Relaxed surfaces of KTaW2Te3 (P21/m)

Miller indices refer to the conventional cell with roughly a = 9.7 Å, b = 4.6 Å, c = 9.7 Å, beta = 120.0°. A slab's termination, or an adsorbate's site, needn't be the most stable one. Unless it was free, the lattice is the bulk crystal's, which may come from another functional.

A (10-1) slab (4 K, 4 Ta, 12 Te and 8 W atoms), relaxed in r2SCAN+rVV10:
28
Lattice="4.6255 0 0 0 9.6975 0 0 0 30.2316" pbc="T T F"
Te 1.156 5.966 7.779
Te 3.469 2.654 8.292
K 1.156 9.559 8.28
W 3.469 5.296 9.481
Ta 1.156 3.723 9.604
Te 3.469 8.043 10.355
W 1.156 6.239 10.629
W 3.469 3.278 11.128
Te 1.156 1.482 11.456
Ta 3.469 5.794 12.157
W 1.156 4.231 12.278
Te 1.156 6.874 13.453
K 3.469 9.638 13.739
Te 3.469 3.545 13.984
Te 1.156 0.988 16.247
K 1.156 4.593 16.493
Te 3.469 7.356 16.779
W 3.469 0.302 17.954
Ta 1.156 8.437 18.074
Te 3.469 3.051 18.776
W 1.156 1.255 19.103
W 3.469 7.991 19.602
Te 1.156 6.187 19.876
Ta 3.469 0.81 20.627
W 1.156 8.934 20.751
Te 1.156 1.879 21.939
K 3.469 4.671 21.951
Te 3.469 8.265 22.452

A (001) slab (4 K, 4 Ta, 12 Te and 8 W atoms), relaxed in r2SCAN+rVV10:
28
Lattice="4.6255 0 0 0 9.7884 0 0 0 30.1994" pbc="T T F"
Te 1.156 1.152 7.775
Te 3.469 7.648 8.344
K 1.156 4.911 8.366
Ta 3.469 0.581 9.342
W 1.156 8.828 9.751
Te 3.469 3.3 10.383
W 1.156 1.471 10.644
W 3.469 8.33 11.15
Te 1.156 6.517 11.468
W 3.469 0.98 12.047
Ta 1.156 9.237 12.445
Te 1.156 2.154 13.45
K 3.469 4.88 13.645
Te 3.469 8.665 14.029
Te 1.156 6.031 16.171
K 1.156 0.028 16.554
Te 3.469 2.754 16.749
Ta 3.469 5.459 17.754
W 1.156 3.928 18.152
Te 3.469 8.179 18.731
W 1.156 6.366 19.049
W 3.469 3.437 19.555
Te 1.156 1.608 19.817
W 3.469 5.869 20.448
Ta 1.156 4.327 20.857
K 3.469 9.785 21.834
Te 1.156 7.049 21.856
Te 3.469 3.756 22.424

A (100) slab (4 K, 4 Ta, 12 Te and 8 W atoms), relaxed in r2SCAN+rVV10:
28
Lattice="4.6255 0 0 0 9.6836 0 0 0 30.3019" pbc="T T F"
Te 3.469 1.186 7.777
K 3.469 4.941 8.268
Te 1.156 7.634 8.303
W 1.156 0.562 9.475
W 3.469 8.785 9.761
Te 1.156 3.323 10.358
Ta 3.469 1.656 10.629
Ta 1.156 8.101 11.174
Te 3.469 6.45 11.512
W 1.156 0.979 12.045
W 3.469 9.211 12.33
Te 3.469 2.137 13.492
K 1.156 4.841 13.807
Te 1.156 8.575 14.035
Te 3.469 6.042 16.267
K 3.469 0.093 16.495
Te 1.156 2.796 16.81
W 1.156 5.405 17.972
W 3.469 3.954 18.257
Te 1.156 8.167 18.79
Ta 3.469 6.516 19.128
Ta 1.156 3.277 19.673
Te 3.469 1.61 19.944
W 1.156 5.832 20.541
W 3.469 4.371 20.827
Te 3.469 6.983 21.999
K 1.156 9.676 22.034
Te 1.156 3.747 22.525

A (10-2) slab (6 K, 6 Ta, 18 Te and 12 W atoms), relaxed in r2SCAN+rVV10:
42
Lattice="4.6255 0 0 0 16.9097 0 0 0 31.7947" pbc="T T F"
Te 3.469 7.831 7.817
Te 1.156 10.966 8.962
Ta 1.156 8.107 9.407
Te 1.156 5.26 9.927
W 3.469 9.562 10.092
W 3.469 7.012 10.572
K 1.156 13.847 11.221
K 3.469 2.911 11.298
W 1.156 9.763 11.563
W 1.156 7.209 12.042
Te 3.469 11.496 12.222
Te 3.469 16.302 12.555
Ta 3.469 8.661 12.696
Te 3.469 5.819 13.201
Te 1.156 2.517 13.845
Te 1.156 8.951 14.339
Ta 1.156 16.557 14.308
Te 1.156 13.684 14.736
W 3.469 1.07 14.957
W 3.469 15.391 15.358
K 1.156 5.473 15.881
K 3.469 11.227 15.913
W 1.156 1.309 16.437
W 1.156 15.631 16.838
Te 3.469 3.016 17.058
Ta 3.469 0.143 17.487
Te 3.469 7.749 17.456
Te 3.469 14.183 17.95
Te 1.156 10.881 18.594
Ta 1.156 8.039 19.099
Te 1.156 0.398 19.24
Te 1.156 5.204 19.572
W 3.469 9.492 19.753
W 3.469 6.938 20.232
K 1.156 13.789 20.496
K 3.469 2.853 20.574
W 1.156 9.688 21.223
W 1.156 7.139 21.702
Te 3.469 11.44 21.868
Ta 3.469 8.593 22.387
Te 3.469 5.734 22.832
Te 1.156 8.869 23.978

A (101) slab (6 K, 6 Ta, 18 Te and 12 W atoms), relaxed in r2SCAN+rVV10:
42
Lattice="4.6255 0 0 0 16.8857 0 0 0 31.7985" pbc="T T F"
Te 3.469 16.305 7.811
Te 1.156 2.573 8.898
W 1.156 16.644 9.522
Te 1.156 13.811 9.871
Ta 3.469 1.312 9.965
W 3.469 15.553 10.558
K 3.469 11.512 11.214
K 1.156 5.514 11.262
W 1.156 1.395 11.542
Ta 1.156 15.658 12.113
Te 3.469 3.137 12.226
W 3.469 0.315 12.566
Te 3.469 7.962 12.563
Te 3.469 14.412 13.238
Te 1.156 11.082 13.794
Te 1.156 0.629 14.332
W 1.156 8.247 14.412
Te 1.156 5.389 14.716
Ta 3.469 9.745 14.88
W 3.469 7.097 15.353
K 3.469 2.913 15.824
K 1.156 14.094 15.974
W 1.156 9.91 16.445
Ta 1.156 7.261 16.918
Te 3.469 11.618 17.082
W 3.469 8.759 17.386
Te 3.469 16.378 17.466
Te 3.469 5.924 18.004
Te 1.156 2.595 18.56
Te 1.156 9.044 19.236
W 1.156 16.692 19.233
Te 1.156 13.87 19.572
Ta 3.469 1.349 19.685
W 3.469 15.612 20.256
K 3.469 11.493 20.537
K 1.156 5.495 20.584
W 1.156 1.454 21.24
Ta 1.156 15.695 21.834
Te 3.469 3.196 21.928
W 3.469 0.362 22.276
Te 3.469 14.434 22.9
Te 1.156 0.702 23.988

A (20-1) slab (6 K, 6 Ta, 18 Te and 12 W atoms), relaxed in r2SCAN+rVV10:
42
Lattice="4.6255 0 0 0 16.7276 0 0 0 31.9159" pbc="T T F"
Te 1.156 7.902 7.809
Te 3.469 10.946 8.972
W 3.469 8.15 9.523
Te 3.469 5.276 9.859
W 1.156 9.505 10.165
Ta 1.156 6.841 10.472
K 1.156 2.909 11.297
K 3.469 13.866 11.274
Ta 3.469 9.919 11.662
W 3.469 7.268 11.988
Te 1.156 11.479 12.295
W 1.156 8.625 12.608
Te 1.156 16.221 12.614
Te 1.156 5.842 13.201
Te 3.469 2.557 13.846
Te 3.469 8.874 14.376
W 3.469 16.477 14.468
Te 3.469 13.59 14.818
W 1.156 1.144 14.986
Ta 1.156 15.212 15.385
K 3.469 5.609 15.92
K 1.156 11.086 15.996
Ta 3.469 1.484 16.53
W 3.469 15.551 16.93
Te 1.156 3.105 17.098
W 1.156 0.218 17.448
Te 1.156 7.821 17.539
Te 1.156 14.138 18.07
Te 3.469 10.853 18.714
Te 3.469 0.474 19.302
W 3.469 8.07 19.308
Te 3.469 5.216 19.621
W 1.156 9.427 19.928
Ta 1.156 6.776 20.254
K 1.156 2.83 20.641
K 3.469 13.786 20.619
Ta 3.469 9.855 21.444
W 3.469 7.19 21.751
Te 1.156 11.419 22.057
W 1.156 8.545 22.393
Te 1.156 5.749 22.944
Te 3.469 8.794 24.107
